Relaxed structures: amorphous SiO2/HfO2 with an oxide layer of 50% Tm and 50% W

Each slab has the added oxide between SiO2 below and HfO2 above. Learned potentials melted, quenched and relaxed it. DFT then relaxed only its middle, for up to 12 steps.

A slab (Hf24O114Si24Tm4W4), relaxed in r2SCAN:
170
Lattice="10.5 0 0 0 10.5 0 0 0 30" pbc="T T F"
O 0.204 5.249 5.213
O 2.096 7.242 5.347
O 9.776 2.42 5.468
O 7.091 1.838 5.614
O 10 7.893 5.569
O 7.37 8.236 5.552
O 4.869 7.239 5.683
O 8.949 10.359 5.677
Si 0.604 6.722 5.834
Si 8.625 1.405 6.1
Si 10.411 3.842 6.05
O 4.255 3.054 6.218
Si 3.409 7.758 6.191
Si 8.78 8.806 6.15
O 3.461 9.398 6.216
Si 6.324 7.329 6.404
Si 5.748 2.313 6.501
O 1.421 3.504 6.633
O 7.015 5.874 6.593
O 5.224 0.851 7.022
O 9.135 4.276 6.963
Si 2.862 2.906 7.14
Si 3.783 0.12 7.247
O 2.651 1.291 7.209
O 6.499 3.457 7.373
Si 7.624 4.631 7.417
O 0.657 6.54 7.451
O 8.755 1.414 7.743
O 3.221 7.095 7.669
O 8.639 8.682 7.799
O 6.136 8.044 7.868
Si 1.826 6.92 8.493
O 3.176 3.6 8.598
O 3.758 9.966 8.708
Si 7.291 8.768 8.758
O 7.843 4.937 8.981
O 7.026 10.352 9.006
Si 8.173 1.019 9.187
O 1.445 8.244 9.416
O 1.965 5.756 9.568
O 7.524 2.339 9.874
O 5.443 3.98 9.937
Si 3.3 0.341 9.997
O 9.474 0.544 10.037
O 1.718 0.699 10.025
Si 3.946 3.339 10.017
Si 7.047 3.901 9.998
O 4.21 1.687 10.167
O 7.343 8.087 10.204
Si 0.349 0.39 10.865
Si 1.095 8.029 11.014
O 3.122 3.763 11.296
O 3.781 10.033 11.328
O 0.191 6.814 11.427
O 7.467 4.366 11.488
Tm 1.473 5.114 11.461
O 0.482 9.44 11.521
Si 6.796 8.403 11.705
O 2.549 7.792 11.875
O 5.241 7.84 11.857
O 0.33 1.415 12.111
O 6.742 9.962 12.085
O 10.128 3.977 12.163
Si 3.873 8.637 12.236
Si 8.509 4.111 12.649
O 7.856 7.582 12.615
Tm 5.285 0.683 12.784
Si 10.228 2.521 13.07
O 8.588 2.588 13.262
O 1.471 5.607 13.652
O 4.061 9.406 13.677
O 8.289 5.216 13.778
Si 8.195 6.823 13.97
O 0.561 2.715 14.39
O 5.877 1.536 14.502
O 9.671 7.167 14.618
O 6.99 7.208 14.966
W 0.794 6.361 15.055
O 3.051 3.896 15.43
O 1.964 7.576 15.5
Tm 3.53 9.361 15.898
O 1.786 0.857 16.086
Si 5.935 1.403 16.121
O 5.281 5.412 16.055
Hf 1.311 2.937 16.234
O 0.64 5.019 16.25
O 10.229 9.578 16.214
O 4.998 0.159 16.516
O 4.758 7.859 16.742
O 7.433 1.51 16.767
O 5.231 2.741 16.796
W 4.199 4.248 16.762
W 6.474 7.269 16.756
O 7.436 8.695 17.105
W 0.632 0.022 17.294
O 10.371 1.921 17.348
O 7.467 5.865 17.337
O 2.063 9.277 17.622
O 2.707 2.818 17.726
O 3.262 5.386 17.865
Hf 8.457 1.799 18.425
O 9.618 10.449 18.647
O 8.594 3.743 19.044
O 5.821 4.3 19.005
O 6.214 7.338 19.021
Tm 7.87 9.022 19.234
O 1.519 0.46 19.331
O 6.998 0.561 19.296
O 0.878 3.937 19.291
O 8.814 7.121 19.265
O 1.008 7.336 19.292
Hf 7.539 5.474 19.354
Hf 2.114 5.608 19.519
Hf 2.378 2.398 19.64
Hf 2.423 8.875 19.625
O 4.266 9.457 20.136
O 4.207 1.831 20.186
O 3.396 7.084 20.194
O 3.251 4.161 20.423
O 9.236 1.85 20.506
Hf 5.614 0.47 20.707
Hf 5.173 3.736 20.74
Hf 5.244 7.547 20.733
Hf 10.44 0.279 20.771
Hf 10.033 3.741 20.771
Hf 10.091 7.193 20.798
O 9.312 9.123 20.903
O 8.943 5.421 21.018
O 6.191 5.665 21.177
O 6.531 9.101 21.225
O 1.144 2.156 21.292
O 6.443 2.236 21.34
O 1.02 5.634 21.293
O 1.369 9.184 21.27
O 5.221 0.385 22.918
O 10.473 0.386 22.917
O 5.221 3.886 22.92
O 10.472 3.885 22.914
O 5.222 7.385 22.916
O 10.471 7.391 22.916
O 2.501 0.39 23.111
O 7.75 0.383 23.117
O 2.5 3.889 23.113
O 7.748 3.882 23.113
O 2.499 7.391 23.108
O 7.749 7.387 23.115
Hf 1.386 2.139 23.399
Hf 6.635 2.132 23.403
Hf 1.386 5.64 23.397
Hf 6.636 5.634 23.401
Hf 1.383 9.14 23.397
Hf 6.635 9.135 23.402
Hf 3.969 0.386 24.503
Hf 9.223 0.384 24.505
Hf 3.972 3.887 24.504
Hf 9.223 3.884 24.5
Hf 3.969 7.388 24.5
Hf 9.222 7.387 24.502
O 0.017 2.138 24.873
O 2.824 2.139 24.928
O 5.266 2.135 24.876
O 8.076 2.135 24.93
O 0.018 5.639 24.87
O 2.826 5.64 24.924
O 5.268 5.639 24.876
O 8.078 5.634 24.925
O 0.013 9.14 24.872
O 2.819 9.139 24.927
O 5.26 9.135 24.87
O 8.071 9.136 24.935

A slab (Hf24O114Si24Tm4W4), relaxed in r2SCAN:
170
Lattice="10.5 0 0 0 10.5 0 0 0 30" pbc="T T F"
O 7.592 0.254 5.266
O 5.003 0.852 5.257
O 8.409 8.034 5.271
O 2.281 0.068 5.543
O 10.147 10.115 5.492
O 7.334 5.437 5.644
O 4.732 4.597 5.706
O 6.743 2.852 5.812
Si 8.635 9.6 5.794
Si 6.46 1.243 5.927
O 3.147 2.494 6.01
O 2.041 4.934 5.98
Si 3.574 0.929 6.055
O 9.927 5.965 6.077
Si 8.407 6.592 6.102
Si 6.264 4.363 6.262
Si 3.355 4.049 6.395
Si 0.918 10.482 6.441
Si 0.693 5.272 6.848
O 0.814 1.424 7.163
O 8.428 9.501 7.403
O 3.861 0.274 7.531
O 6.341 0.931 7.519
O 0.218 3.897 7.512
O 7.872 6.981 7.594
O 0.94 9.397 7.645
O 5.873 8.886 7.71
O 6.105 4.55 7.893
O 3.555 4.084 8.02
O 1.153 6.205 8.075
Si 7.405 8.448 8.099
Si 5.293 10.36 8.171
Si 0.314 2.493 8.254
O 9.287 2.164 8.647
Si 4.897 4.13 8.934
Si 0.977 9.424 9.243
O 1.292 2.687 9.52
O 10.447 0.05 9.686
Si 0.907 6.456 9.664
O 7.528 8.419 9.701
O 2.454 9.779 9.764
O 5.061 10.411 9.764
O 4.748 5.446 9.862
O 0.495 8.018 9.858
Si 9.385 1.209 10.02
O 5.192 2.947 9.996
O 4.291 7.994 10.268
O 2.322 6.241 10.398
O 10.322 5.563 10.457
Si 3.874 9.527 10.474
O 8.147 0.329 10.62
Si 3.859 6.495 10.689
Si 1.066 2.566 11.134
O 10.054 1.976 11.28
O 7.463 2.459 11.309
Si 7.47 8.15 11.288
Si 5.947 2.996 11.432
O 2.217 1.562 11.604
O 6.657 6.793 11.563
O 1.129 3.921 11.97
O 6.564 9.454 11.966
O 3.763 9.974 12.008
W 7.114 0.683 12.131
Si 0.011 5.131 12.073
O 8.839 8.272 12.058
O 5.522 1.624 12.337
O 5.889 4.327 12.292
O 4.197 6.317 12.27
Si 2.53 0.354 12.618
Si 5.737 5.955 12.615
O 9.14 4.654 12.752
O 0.659 6.345 12.893
O 1.311 9.899 12.924
Tm 0.062 8.276 13.176
O 7.996 0.729 13.697
O 3.102 1.124 13.923
O 6.288 6.11 14.085
Tm 7.919 4.869 14.408
O 10.274 1.746 14.892
O 9.727 9.355 14.905
W 9.194 0.501 15.364
Si 3.386 1.051 15.464
O 9.27 6.13 15.59
O 1.377 7.512 15.634
O 6.455 9.378 15.565
O 1.208 4.744 15.667
O 4.963 1.287 15.797
O 7.255 3.419 15.754
O 3.317 9.969 16.024
O 2.326 1.842 16.341
W 0.35 6.209 16.362
O 8 0.967 16.693
W 5.207 9.776 16.666
O 10.248 0.129 17.04
Hf 6.317 2.392 17.031
Tm 1.335 9.226 16.989
Hf 1.198 3.274 17.085
O 4.794 8.242 17.532
O 9.967 2.677 17.637
O 4.901 3.631 17.613
O 10.413 7.673 17.672
O 5.83 0.332 17.939
O 0.443 5.18 17.979
Hf 9.145 0.864 18.631
O 2.404 9.061 18.832
O 7.561 2.506 18.852
O 2.167 3.093 18.872
O 7.971 9.517 19.021
Tm 9.328 4.087 19.228
O 8.451 6.126 19.224
Hf 4.077 3.961 19.343
O 3.195 5.993 19.294
Hf 4.085 7.946 19.431
Hf 9.331 8.002 19.364
O 10.394 9.9 19.579
O 5.903 7.419 20.046
O 10.091 2.016 20.056
O 4.806 2.28 20.168
O 5.749 4.634 20.258
O 4.808 9.642 20.255
O 0.387 7.547 20.547
Hf 1.529 9.45 20.62
Hf 6.685 9.456 20.642
Hf 1.361 2.614 20.711
Hf 6.621 2.619 20.698
O 0.35 4.485 20.655
Hf 1.683 5.961 20.685
Hf 7.1 6.008 20.714
O 2.225 0.782 21.094
O 7.546 0.789 21.093
O 2.825 4.203 21.211
O 8.067 4.17 21.173
O 2.843 7.809 21.186
O 8.109 7.887 21.203
O 1.535 2.526 22.821
O 6.784 2.53 22.832
O 1.532 6.03 22.825
O 6.779 6.032 22.838
O 1.531 9.522 22.821
O 6.778 9.525 22.834
O 4.064 2.526 23.022
O 9.311 2.528 23.026
O 4.062 6.026 23.019
O 9.308 6.027 23.026
O 4.06 9.523 23.027
O 9.307 9.523 23.03
Hf 2.95 0.774 23.304
Hf 8.199 0.775 23.316
Hf 2.948 4.275 23.304
Hf 8.196 4.276 23.319
Hf 2.945 7.774 23.307
Hf 8.192 7.776 23.32
Hf 0.288 2.524 24.409
Hf 5.533 2.524 24.416
Hf 0.283 6.024 24.412
Hf 5.528 6.025 24.419
Hf 0.287 9.522 24.411
Hf 5.532 9.523 24.419
O 1.581 0.772 24.775
O 4.386 0.776 24.838
O 6.829 0.777 24.787
O 9.642 0.775 24.838
O 1.582 4.271 24.778
O 4.385 4.278 24.835
O 6.828 4.272 24.793
O 9.641 4.278 24.84
O 1.582 7.777 24.785
O 4.385 7.772 24.838
O 6.828 7.779 24.798
O 9.639 7.772 24.842

A slab (Hf24O114Si24Tm4W4), relaxed in r2SCAN:
170
Lattice="10.5 0 0 0 10.5 0 0 0 30" pbc="T T F"
O 1.678 7.81 5.269
O 2.26 10.498 5.502
O 1.025 2.388 5.711
O 9.948 6.637 5.734
O 1.518 5.007 5.766
O 4.038 8.484 5.921
O 7.526 5.428 6.04
Si 2.509 8.99 6.027
Si 1.042 6.544 6.05
Si 2.102 1.363 6.377
O 3.497 2.172 6.367
O 5.747 3.474 6.441
O 5.216 6.1 6.401
O 5.687 0.768 6.527
Si 0.705 3.779 6.486
O 9.637 4.157 6.46
Si 9.001 5.64 6.588
Si 6.244 4.941 6.887
Si 4.938 7.596 6.929
Si 4.978 2.168 6.981
O 6.199 8.6 7.201
O 1.365 6.654 7.649
O 2.074 9.091 7.579
Si 6.011 10.142 7.668
O 1.629 1.094 7.925
O 0.963 3.523 8.088
O 8.922 6.267 8.08
O 7.383 0.137 8.336
O 4.189 7.248 8.297
O 9.574 1.588 8.385
O 6.573 4.87 8.494
O 4.911 2.234 8.624
Si 1.471 7.997 8.575
Si 0.591 2.062 8.729
O 4.709 10.22 8.694
O 10.448 8.305 9.002
Si 8.236 1.189 9.204
Si 9.227 7.289 9.344
O 7.445 2.555 9.476
Si 4.509 0.999 9.622
Si 3.744 7.063 9.819
Si 6.913 4.025 9.893
O 8.065 8.299 9.915
O 3.699 5.486 10.019
O 2.237 7.677 9.951
O 3.059 0.704 10.252
O 0.831 2.037 10.328
O 8.693 0.334 10.535
O 9.676 6.515 10.707
O 5.64 1.019 10.761
O 8.16 4.584 10.794
O 3.195 3.128 10.855
O 5.657 4.082 10.904
O 4.639 7.882 10.871
Si 2.265 1.85 11.068
Si 8.342 9.372 11.138
Si 4.076 4.428 11.188
Si 8.88 5.592 11.831
O 6.913 9.589 12.004
Si 5.764 0.303 12.2
Si 4.292 8.385 12.386
O 9.2 8.69 12.38
O 4.448 9.941 12.534
O 2.131 1.39 12.613
O 3.646 4.995 12.6
O 2.858 8.009 12.843
O 10.158 5.528 12.888
O 7.701 6.157 12.876
Tm 0.747 7.67 13.052
O 6.067 1.358 13.311
O 5.337 7.622 13.347
O 8.084 3.634 13.52
O 0.731 3.201 13.739
Tm 7.447 8.15 13.752
Si 1.819 1.972 14.087
O 5.646 4.968 14.233
Tm 3.82 6.258 14.197
O 1.585 6.079 14.377
W 7.364 4.967 14.556
O 8.855 0.179 14.684
Tm 7.485 1.844 14.682
W 0.432 4.72 14.715
O 0.965 0.871 14.919
O 3.061 2.519 14.944
O 0.391 8.385 14.979
O 6.172 9.535 15.035
O 7.508 6.682 15.436
O 9.366 4.969 15.54
Si 10.011 0.775 15.628
O 3.72 8.045 15.713
O 7.138 3.686 15.911
O 9.428 2.268 16.027
O 1.317 4.16 16.136
O 4.062 5.457 16.483
W 6.576 9.697 16.73
O 7.041 0.933 16.836
Hf 3.234 3.307 16.825
Hf 0.582 8.538 16.891
O 8.112 8.855 17.008
O 10.317 10.499 17.042
O 5.85 7.58 17.122
W 4.03 7.144 17.195
O 4.883 2.43 17.298
O 2.028 7.071 17.354
Hf 8.453 3.311 17.519
Hf 7.814 6.819 17.726
O 9.913 7.149 17.773
O 2.287 2.018 18.05
O 5.228 9.889 17.983
O 7.048 5.027 18.152
O 1.855 9.614 18.187
O 9.777 4.57 18.429
O 2.559 4.62 18.485
Hf 0.938 5.943 18.724
Hf 0.834 0.896 18.795
Hf 5.611 1.325 18.803
O 9.563 2.035 18.789
O 7.088 2.651 18.982
O 4.075 7.755 19.011
O 7.201 7.497 19.426
O 6.971 10.452 19.832
O 4.624 2.532 20.031
Hf 6.236 4.225 19.968
O 1.331 7.352 19.982
Hf 2.476 8.922 20.018
Hf 5.925 8.875 20.035
Hf 2.829 3.503 20.127
Hf 9.907 3.501 20.2
O 1.115 2.371 20.308
O 0.91 4.857 20.525
O 4.424 4.996 20.539
O 4.264 10.059 20.509
O 1.064 10.3 20.498
O 8.05 4.661 20.625
O 2.671 3.749 22.194
O 6.174 3.749 22.195
O 9.674 3.75 22.197
O 2.673 8.999 22.183
O 6.171 9.001 22.183
O 9.674 9.004 22.181
O 2.672 1.025 22.377
O 6.173 1.026 22.381
O 9.673 1.03 22.379
O 2.673 6.273 22.388
O 6.174 6.273 22.387
O 9.674 6.276 22.377
Hf 0.922 5.158 22.678
Hf 4.423 5.159 22.679
Hf 7.924 5.158 22.679
Hf 0.922 10.411 22.665
Hf 4.421 10.409 22.663
Hf 7.923 10.412 22.664
Hf 2.673 2.491 23.773
Hf 6.173 2.491 23.775
Hf 9.673 2.492 23.777
Hf 2.673 7.747 23.77
Hf 6.174 7.748 23.769
Hf 9.674 7.746 23.764
O 0.924 3.784 24.15
O 4.422 3.784 24.148
O 0.922 9.037 24.135
O 4.421 9.038 24.136
O 7.92 9.037 24.133
O 0.923 1.342 24.195
O 4.421 1.342 24.193
O 7.923 1.342 24.197
O 7.922 3.784 24.151
O 0.918 6.597 24.199
O 4.423 6.597 24.202
O 7.927 6.598 24.199

A slab (Hf24O114Si24Tm4W4), relaxed in r2SCAN:
170
Lattice="10.5 0 0 0 10.5 0 0 0 30" pbc="T T F"
O 0.426 2.668 5.187
O 3.056 2.138 5.309
O 5.72 2.302 5.252
O 8.345 2.953 5.339
O 6.562 4.777 5.817
Si 6.883 3.196 5.947
Si 9.728 3.36 6.047
Si 4.426 1.811 6.1
Si 1.737 2.535 6.142
O 4.343 6.039 6.141
O 10.031 4.957 6.172
O 3.531 8.483 6.22
O 1.696 6.511 6.32
O 4.562 0.267 6.476
Si 3.181 6.99 6.722
O 1.871 3.975 6.911
Si 5.746 5.693 6.866
Si 0.891 5.282 7.012
O 1.403 1.349 7.218
Si 4.098 9.515 7.343
O 6.633 6.939 7.354
O 4.299 2.592 7.523
O 6.863 2.815 7.542
O 9.836 2.84 7.601
O 9.449 0.381 8.076
Si 0.095 1.511 8.174
O 5.412 4.876 8.227
O 5.341 8.984 8.232
Si 5.512 3.273 8.342
O 3.284 7.019 8.356
O 7.892 8.933 8.404
O 2.936 9.624 8.494
O 0.522 5.616 8.551
Si 6.588 8.017 8.558
Si 8.54 10.136 9.248
Si 1.963 6.322 9.267
O 0.391 1.855 9.73
O 5.958 3.141 9.895
O 6.34 7.241 9.937
O 7.182 0.286 9.957
Si 2.902 8.992 9.986
O 1.692 7.76 10.089
O 2.507 5.112 10.153
O 8.684 3.116 10.402
O 9.533 9.732 10.406
O 4.66 0.778 10.655
O 2.775 2.496 10.832
O 4.167 8.39 10.775
O 2.273 10.219 10.861
Si 10.124 2.592 10.972
Si 7.173 3.241 11
Si 6.198 0.631 11.205
Si 5.347 7.325 11.217
Si 3.204 1.014 11.338
Si 2.24 3.962 11.285
O 0.622 3.847 11.49
Tm 0.122 8.552 11.608
O 4.622 5.962 11.66
O 9.367 6.918 11.807
O 6.805 1.951 11.898
O 7.158 4.484 12.025
O 10.025 1.782 12.338
O 6.305 7.691 12.446
O 6.03 10.146 12.462
O 2.936 4.374 12.672
O 3.109 0.933 12.94
Si 4.128 5.425 13.14
Hf 8.085 7.34 13.133
O 1.227 9.145 13.44
O 9.225 8.991 13.464
Si 6.987 4.423 13.682
O 5.348 4.596 13.869
O 3.488 6.599 14.017
Tm 0.113 2.857 14.072
Si 5.746 10.324 14.055
O 7.726 5.767 14.223
O 7.776 3.156 14.311
O 5.221 1.387 14.379
Si 10.433 9.559 14.366
O 4.356 9.613 14.543
O 2.178 2.494 14.72
O 10.152 0.635 14.848
W 3.361 1.17 14.825
O 0.342 4.918 14.936
Tm 2.666 8.295 14.937
O 7.086 10.1 14.869
Tm 8 1.383 15.52
O 2.286 10.47 15.661
O 0.243 8.841 15.78
O 9.882 2.948 16.214
O 4.015 1.792 16.561
W 10.442 4.635 16.662
Hf 0.383 0.098 16.942
O 9.148 5.814 16.969
O 2.306 7.617 17.015
O 6.638 1.638 17.102
O 1.608 5.152 17.349
O 9.036 0.627 17.404
O 5.266 4.04 17.646
O 1.447 1.508 17.738
W 5.166 2.333 17.869
W 2.258 6.612 18.462
O 10.154 4.239 18.71
O 4.105 7.362 18.662
O 0.576 9.777 18.796
O 0.373 6.934 18.875
O 7.159 7.081 18.871
O 6.942 9.672 18.895
O 3.666 10.011 18.94
O 7.271 4.673 19.049
Hf 8.061 0.678 19.141
O 3.409 5.141 19.115
Hf 8.893 5.994 19.113
Hf 5.5 5.945 19.249
O 3.872 2.199 19.27
Hf 2.21 0.7 19.358
O 6.412 1.977 19.507
O 2.169 7.536 20.209
O 8.922 2.233 20.33
Hf 0.302 8.543 20.378
Hf 3.94 8.711 20.394
Hf 0.064 3.457 20.502
Hf 3.308 3.709 20.535
O 9.039 7.488 20.525
Hf 7.167 8.522 20.456
O 1.723 2.3 20.556
Hf 7.272 3.451 20.554
O 5.33 4.464 20.843
O 5.469 7.249 20.774
O 8.805 10.027 20.764
O 1.672 4.777 20.998
O 8.939 4.792 20.975
O 1.884 9.945 21
O 5.469 9.854 21.063
O 7.125 3.549 22.619
O 0.116 3.551 22.618
O 3.618 3.552 22.615
O 0.115 8.803 22.608
O 3.617 8.804 22.608
O 7.121 8.799 22.61
O 0.115 0.83 22.802
O 3.619 0.83 22.804
O 7.119 0.826 22.8
O 0.113 6.077 22.81
O 3.615 6.076 22.812
O 7.118 6.076 22.811
Hf 1.863 4.962 23.101
Hf 5.366 4.964 23.102
Hf 8.866 4.959 23.105
Hf 1.865 10.215 23.088
Hf 5.367 10.213 23.092
Hf 8.867 10.209 23.088
Hf 0.115 2.295 24.198
Hf 3.618 2.298 24.197
Hf 7.119 2.292 24.197
Hf 7.117 7.549 24.197
Hf 0.114 7.551 24.194
Hf 3.614 7.552 24.195
O 1.866 1.148 24.617
O 5.371 1.148 24.62
O 8.865 1.143 24.618
O 1.868 3.589 24.572
O 5.365 3.59 24.572
O 8.867 3.586 24.58
O 1.863 6.402 24.625
O 5.366 6.404 24.624
O 8.864 6.4 24.628
O 1.863 8.843 24.561
O 5.362 8.844 24.567
O 8.866 8.841 24.566

A slab (Hf24O114Si24Tm4W4), relaxed in r2SCAN:
170
Lattice="10.5 0 0 0 10.5 0 0 0 30" pbc="T T F"
O 8.34 2.939 5.142
O 9.342 5.638 5.381
O 2.795 9.296 5.572
O 4.373 0.968 5.73
O 0.444 3.66 5.74
O 0.24 7.899 5.706
Si 9.357 4.074 5.828
O 2.63 5.498 5.846
O 7.881 7.636 6.102
Si 9.432 7.019 6.249
O 5.598 9.187 6.152
O 2.979 3.093 6.347
O 5.832 3.13 6.27
Si 4.148 9.952 6.277
O 5.072 6.774 6.44
Si 1.552 8.604 6.445
Si 1.805 4.212 6.472
Si 4.413 2.364 6.578
Si 7.42 2.819 6.55
Si 6.339 7.835 6.716
Si 3.541 6.37 6.895
O 8.438 3.956 7.226
O 2.469 7.542 7.309
O 0.802 9.751 7.309
O 7.462 1.465 7.483
O 9.897 6.681 7.789
O 1.189 4.68 7.929
O 3.784 10.035 7.87
O 4.423 2.023 8.167
O 3.766 5.393 8.169
O 6.7 7.83 8.294
Si 0.62 0.262 8.548
O 9.77 1.144 8.534
O 1.883 1.278 8.548
Si 3.447 0.871 8.732
Si 0.252 5.694 8.79
Si 8.202 1.289 8.938
O 7.207 5.25 9.126
Si 6.762 6.77 9.55
O 9.785 4.682 9.636
O 7.985 2.723 9.657
O 0.896 9.536 9.671
Si 3.793 6.11 9.753
O 7.644 0.13 9.86
Si 8.265 4.273 9.859
O 0.62 6.761 9.929
O 5.257 6.7 10.047
O 2.903 7.484 10.103
O 3.718 0.612 10.278
Si 1.397 8.115 10.381
O 3.542 4.847 10.7
O 7.793 7.002 10.83
Si 7.79 0.145 11.498
O 7.934 4.4 11.581
Si 3.098 1.047 11.719
O 9.339 10.191 11.74
O 1.541 0.583 11.782
O 3.041 2.635 11.902
O 5.518 3.376 11.895
O 0.974 8.539 11.92
O 7.598 1.674 12.018
Si 3.959 3.964 12.026
O 6.567 9.733 12.003
Si 7.695 6.091 12.207
Si 0.39 10.048 12.284
Si 6.992 3.109 12.447
O 4.145 0.377 12.741
O 6.279 6.034 12.803
Si 5.26 9.721 13.027
O 4.564 8.328 13.213
O 3.714 4.798 13.337
O 8.908 6.317 13.285
O 0.204 0.003 13.828
O 7.287 3.202 14.016
Tm 4.681 6.452 14.143
O 6.001 10.21 14.4
O 0.801 6.144 14.948
W 9.601 6.03 15.047
O 2.077 1.619 15.273
O 6.25 5.619 15.423
W 0.691 0.568 15.562
O 9.265 4.377 15.623
Hf 7.949 2.742 15.827
O 9.631 1.503 15.889
O 1.167 9.377 15.855
O 6.947 8.347 16.084
W 6.147 9.955 16.233
O 4.081 6.485 16.292
O 6.973 1.063 16.359
O 9.13 7.108 16.368
O 4.403 10.059 16.573
O 4.118 3.991 16.906
W 5.586 5.188 17.009
O 6.79 3.747 17.053
Tm 2.727 2.419 17.343
O 1.409 4.094 17.271
O 1.242 0.735 17.548
Hf 2.63 5.652 17.522
Tm 2.542 9.26 17.552
O 1.615 7.363 17.726
Hf 7.853 7.807 18.027
O 6.653 6.213 18.063
O 6.679 9.594 18.15
O 4.207 5.702 18.784
O 4.048 1.675 18.902
O 9.376 8.869 18.927
O 9.444 6.04 19.015
Tm 0.127 4.09 19.096
O 4.043 9.402 19.142
O 6.698 1.986 19.174
O 9.531 2.189 19.177
O 1.365 9.36 19.407
Hf 5.618 0.379 19.453
O 1.678 2.596 19.525
O 1.701 5.533 19.524
Hf 0.539 7.418 19.54
Hf 0.577 0.802 19.623
O 7.419 7.585 20.131
Hf 8.035 2.237 20.554
Hf 3.302 2.2 20.723
O 7.275 4.111 20.693
Hf 3.46 5.949 20.685
O 7.155 0.198 20.825
Hf 8.344 5.712 20.778
Hf 3.024 9.249 20.828
Hf 8.465 9.198 20.794
O 2.004 7.492 20.939
O 2 0.608 21.046
O 9.748 0.403 21.114
O 9.843 4.26 21.143
O 4.542 0.555 21.225
O 4.076 4.038 21.177
O 9.79 7.547 21.25
O 4.485 7.577 21.251
O 3.316 2.293 22.868
O 8.568 2.293 22.858
O 3.318 5.792 22.87
O 8.569 5.792 22.858
O 3.316 9.294 22.869
O 8.567 9.294 22.859
O 0.595 2.29 23.059
O 5.842 2.288 23.064
O 0.596 5.79 23.057
O 5.843 5.787 23.062
O 0.594 9.288 23.06
O 5.842 9.288 23.064
Hf 9.981 0.539 23.344
Hf 9.981 4.039 23.343
Hf 9.982 7.538 23.343
Hf 4.729 0.539 23.356
Hf 4.729 4.038 23.355
Hf 4.73 7.538 23.354
Hf 7.318 2.287 24.445
Hf 7.318 5.787 24.445
Hf 7.318 9.287 24.446
Hf 2.064 2.288 24.451
Hf 2.064 5.788 24.451
Hf 2.064 9.287 24.452
O 3.359 0.542 24.828
O 8.611 0.541 24.816
O 3.358 4.039 24.827
O 8.611 4.04 24.814
O 3.359 7.541 24.825
O 8.61 7.54 24.813
O 0.918 0.538 24.872
O 6.172 0.537 24.877
O 0.917 4.04 24.873
O 6.171 4.038 24.876
O 0.917 7.537 24.873
O 6.171 7.537 24.876
